Relaxed crystal structures

Mn3TiN3 (Pm-3m), relaxed in r2SCAN:
{"group": "Pm-3m", "cell": {"a": 4.156}, "sites": [["Mn", "3c", 0, 0.5, 0.5], ["Ti", "1a", 0, 0, 0], ["N", "3d", 0.5, 0, 0]]}

Mn3TiN3 (Cmc21), relaxed in r2SCAN:
{"group": "Cmc2_1", "cell": {"a": 3.015, "b": 5.111, "c": 19.726}, "sites": [["Mn", "4a", 0, 0.007, 0], ["Mn", "4a", 0, 0.3055, 0.3597], ["Mn", "4a", 0, 0.3159, 0.7423], ["Ti", "4a", 0, 0.3442, 0.1207], ["N", "4a", 0, 0.0117, 0.1821], ["N", "4a", 0, 0.0267, 0.9015], ["N", "4a", 0, 0.3241, 0.5596]]}

Mn3ZrN3 (P63/mmc), relaxed in r2SCAN:
{"group": "P6_3/mmc", "cell": {"a": 3.302, "c": 17.482}, "sites": [["Mn", "2c", "1/3", "2/3", 0.25], ["Mn", "4f", "1/3", "2/3", 0.6325], ["Zr", "2a", 0, 0, 0], ["N", "2d", "1/3", "2/3", 0.75], ["N", "4f", "1/3", "2/3", 0.0719]]}

Mn3TiN3 (Pmmm), relaxed in r2SCAN:
{"group": "Pmmm", "cell": {"a": 2.915, "b": 4.193, "c": 5.761}, "sites": [["Ti", "1a", 0, 0, 0], ["N", "1e", 0, 0.5, 0], ["Mn", "2t", 0.5, 0.5, 0.2528], ["N", "2s", 0.5, 0, 0.2659], ["Mn", "1c", 0, 0, 0.5]]}

Mn3TiN3 (P2/m), relaxed in r2SCAN:
{"group": "P2/m", "cell": {"a": 5.085, "b": 3.004, "c": 9.877, "beta": 102.92}, "sites": [["Ti", "1a", 0, 0, 0], ["Ti", "1e", 0.5, 0.5, 0], ["N", "2m", 0.3866, 0, 0.1264], ["N", "2n", 0.8845, 0.5, 0.1222], ["Mn", "2m", 0.7658, 0, 0.2492], ["Mn", "2n", 0.2677, 0.5, 0.257], ["N", "2m", 0.1305, 0, 0.389], ["Mn", "1g", 0.5, 0, 0.5], ["Mn", "1f", 0, 0.5, 0.5]]}

Mn3TiN3 (P4/nmm), relaxed in r2SCAN:
{"group": "P4/nmm", "origin": 2, "cell": {"a": 2.978, "c": 16.207}, "sites": [["Ti", "2c", 0.25, 0.25, 0.0678], ["N", "2c", 0.25, 0.25, 0.9356], ["Mn", "2c", 0.25, 0.25, 0.8041], ["N", "2c", 0.25, 0.25, 0.1963], ["Mn", "2c", 0.25, 0.25, 0.3149], ["N", "2c", 0.25, 0.25, 0.4337], ["Mn", "2c", 0.25, 0.25, 0.5628]]}

Mn3TiN3 (P4/nmm), relaxed in r2SCAN:
{"group": "P4/nmm", "origin": 2, "cell": {"a": 2.976, "c": 81.336}, "sites": [["Ti", "2c", 0.25, 0.25, 0.0129], ["N", "2c", 0.25, 0.25, 0.0391], ["Ti", "2c", 0.25, 0.25, 0.0653], ["N", "2c", 0.25, 0.25, 0.0914], ["Ti", "2c", 0.25, 0.25, 0.1176], ["N", "2c", 0.25, 0.25, 0.1434], ["Mn", "2c", 0.25, 0.25, 0.167], ["N", "2c", 0.25, 0.25, 0.1907], ["Mn", "2c", 0.25, 0.25, 0.2163], ["Mn", "2c", 0.25, 0.25, 0.2656], ["N", "2c", 0.25, 0.25, 0.2912], ["Mn", "2c", 0.25, 0.25, 0.3149], ["N", "2c", 0.25, 0.25, 0.3387], ["Mn", "2c", 0.25, 0.25, 0.3643], ["Mn", "2c", 0.25, 0.25, 0.4136], ["N", "2c", 0.25, 0.25, 0.4392], ["Mn", "2c", 0.25, 0.25, 0.463], ["N", "2c", 0.25, 0.25, 0.4867], ["Mn", "2c", 0.25, 0.25, 0.5124], ["Mn", "2c", 0.25, 0.25, 0.5617], ["N", "2c", 0.25, 0.25, 0.5873], ["Mn", "2c", 0.25, 0.25, 0.611], ["N", "2c", 0.25, 0.25, 0.6348], ["Mn", "2c", 0.25, 0.25, 0.6604], ["Mn", "2c", 0.25, 0.25, 0.7097], ["N", "2c", 0.25, 0.25, 0.7353], ["Mn", "2c", 0.25, 0.25, 0.7591], ["N", "2c", 0.25, 0.25, 0.7828], ["Mn", "2c", 0.25, 0.25, 0.8086], ["Mn", "2c", 0.25, 0.25, 0.8565], ["N", "2c", 0.25, 0.25, 0.8827], ["Ti", "2c", 0.25, 0.25, 0.9089], ["N", "2c", 0.25, 0.25, 0.9349], ["Ti", "2c", 0.25, 0.25, 0.9609], ["N", "2c", 0.25, 0.25, 0.9869]]}

Mn3TiN3 (P4/mmm), relaxed in r2SCAN:
{"group": "P4/mmm", "cell": {"a": 2.99, "c": 16.046}, "sites": [["Mn", "1a", 0, 0, 0], ["N", "1c", 0.5, 0.5, 0], ["Ti", "2h", 0.5, 0.5, 0.1288], ["N", "2g", 0, 0, 0.1295], ["Mn", "2g", 0, 0, 0.2619], ["N", "2h", 0.5, 0.5, 0.2605], ["Mn", "2h", 0.5, 0.5, 0.3797], ["N", "1d", 0.5, 0.5, 0.5], ["Mn", "1b", 0, 0, 0.5]]}

Mn3TiN3 (P4/mmm), relaxed in r2SCAN:
{"group": "P4/mmm", "cell": {"a": 4.179, "c": 8.19}, "sites": [["Mn", "2f", 0, 0.5, 0], ["N", "1a", 0, 0, 0], ["N", "1c", 0.5, 0.5, 0], ["Ti", "2g", 0, 0, 0.2442], ["Mn", "2h", 0.5, 0.5, 0.2549], ["N", "4i", 0, 0.5, 0.2624], ["Mn", "2e", 0, 0.5, 0.5]]}

Mn3TiN3 (P4/nmm), relaxed in r2SCAN:
{"group": "P4/nmm", "origin": 2, "cell": {"a": 4.172, "c": 32.963}, "sites": [["Mn", "2a", 0.75, 0.25, 0], ["Mn", "2c", 0.25, 0.25, 0.0586], ["Mn", "2c", 0.25, 0.25, 0.1834], ["Mn", "2c", 0.25, 0.25, 0.3104], ["Mn", "2c", 0.25, 0.25, 0.4356], ["Mn", "2c", 0.25, 0.25, 0.9407], ["Mn", "4f", 0.75, 0.25, 0.1209], ["Mn", "4f", 0.75, 0.25, 0.2471], ["Mn", "4f", 0.75, 0.25, 0.3725], ["Ti", "2b", 0.75, 0.25, 0.5], ["Ti", "2c", 0.25, 0.25, 0.566], ["Ti", "2c", 0.25, 0.25, 0.6906], ["Ti", "2c", 0.25, 0.25, 0.8146], ["N", "2c", 0.25, 0.25, 0.5004], ["N", "2c", 0.25, 0.25, 0.6279], ["N", "2c", 0.25, 0.25, 0.7528], ["N", "2c", 0.25, 0.25, 0.8781], ["N", "4f", 0.75, 0.25, 0.0591], ["N", "4f", 0.75, 0.25, 0.1838], ["N", "4f", 0.75, 0.25, 0.3101], ["N", "4f", 0.75, 0.25, 0.4348]]}
